Relaxed structures from a DFT study of the reaction Ru(EtCp)(dmpd)* → Ru(CH3C(CH)CHC(CH2)CH3)(EtCp)* + H* on Ru(0001) precovered with 5.0 H per nm²

They can include metastable forms and reference structures, such as a clean host or a free molecule. Learned potentials proposed many of the starting structures, and made any amorphous part.

A slab (H8Ru100), relaxed in rev-vdW-DF2 with the first 50 atoms held:
108
Lattice="13.5531 0 0 -6.7765 11.7373 0 0 0 25" pbc="T T F"
Ru 0 1.565 6
Ru 2.711 1.565 6
Ru 5.421 1.565 6
Ru 8.132 1.565 6
Ru 10.842 1.565 6
Ru -1.355 3.912 6
Ru 1.355 3.912 6
Ru 4.066 3.912 6
Ru 6.777 3.912 6
Ru 9.487 3.912 6
Ru -2.711 6.26 6
Ru 0 6.26 6
Ru 2.711 6.26 6
Ru 5.421 6.26 6
Ru 8.132 6.26 6
Ru -4.066 8.607 6
Ru -1.355 8.607 6
Ru 1.355 8.607 6
Ru 4.066 8.607 6
Ru 6.776 8.607 6
Ru -5.421 10.955 6
Ru -2.711 10.955 6
Ru 0 10.955 6
Ru 2.711 10.955 6
Ru 5.421 10.955 6
Ru 1.355 0.782 8.138
Ru 4.066 0.782 8.138
Ru 6.777 0.782 8.138
Ru 9.487 0.782 8.138
Ru 12.198 0.782 8.138
Ru 0 3.13 8.138
Ru 2.711 3.13 8.138
Ru 5.421 3.13 8.138
Ru 8.132 3.13 8.138
Ru 10.843 3.13 8.138
Ru -1.355 5.477 8.138
Ru 1.355 5.477 8.138
Ru 4.066 5.477 8.138
Ru 6.777 5.477 8.138
Ru 9.487 5.477 8.138
Ru -2.711 7.825 8.138
Ru 0 7.825 8.138
Ru 2.711 7.825 8.138
Ru 5.421 7.825 8.138
Ru 8.132 7.825 8.138
Ru -4.066 10.172 8.138
Ru -1.355 10.172 8.138
Ru 1.355 10.172 8.138
Ru 4.066 10.172 8.138
Ru 6.777 10.172 8.138
Ru -4.067 8.609 10.248
Ru -0.004 1.566 10.254
Ru 2.711 1.561 10.263
Ru 5.425 1.565 10.269
Ru 8.138 1.566 10.263
Ru 10.843 1.558 10.266
Ru -1.352 3.911 10.277
Ru 1.356 3.91 10.275
Ru 4.068 3.911 10.271
Ru 6.776 3.906 10.261
Ru 9.486 3.912 10.276
Ru -2.713 6.263 10.277
Ru 0.001 6.261 10.278
Ru 2.713 6.261 10.273
Ru 5.427 6.262 10.268
Ru 8.128 6.262 10.27
Ru -1.358 8.604 10.264
Ru 1.36 8.605 10.269
Ru 4.066 8.61 10.256
Ru 6.775 8.605 10.28
Ru -5.42 10.956 10.277
Ru -2.71 10.954 10.282
Ru 0.001 10.955 10.274
Ru 2.713 10.956 10.272
Ru 5.421 10.957 10.273
Ru 1.337 0.795 12.347
Ru 6.8 0.788 12.35
Ru 9.488 0.779 12.333
Ru 12.201 0.784 12.329
Ru 5.426 3.138 12.334
Ru 8.122 3.126 12.331
Ru 5.403 7.83 12.35
Ru -2.727 7.854 12.346
Ru 1.365 10.178 12.335
Ru 4.065 10.175 12.33
Ru 6.768 10.178 12.337
Ru 4.07 0.798 12.376
Ru 0.004 3.095 12.353
Ru 2.738 3.114 12.351
Ru 10.823 3.101 12.353
Ru -1.375 5.466 12.406
Ru 1.377 5.463 12.404
Ru 4.092 5.466 12.35
Ru 6.78 5.455 12.35
Ru 9.467 5.468 12.352
Ru 2.728 7.848 12.351
Ru 8.144 7.833 12.351
Ru 0.002 7.868 12.377
Ru -4.08 10.149 12.355
Ru -1.334 10.159 12.355
H 2.683 0.008 13.411
H 5.445 0.011 13.419
H -0.001 4.676 13.42
H 2.741 4.681 13.436
H 10.815 4.676 13.433
H 6.778 7.044 13.409
H -1.376 7.078 13.413
H 1.371 7.075 13.414
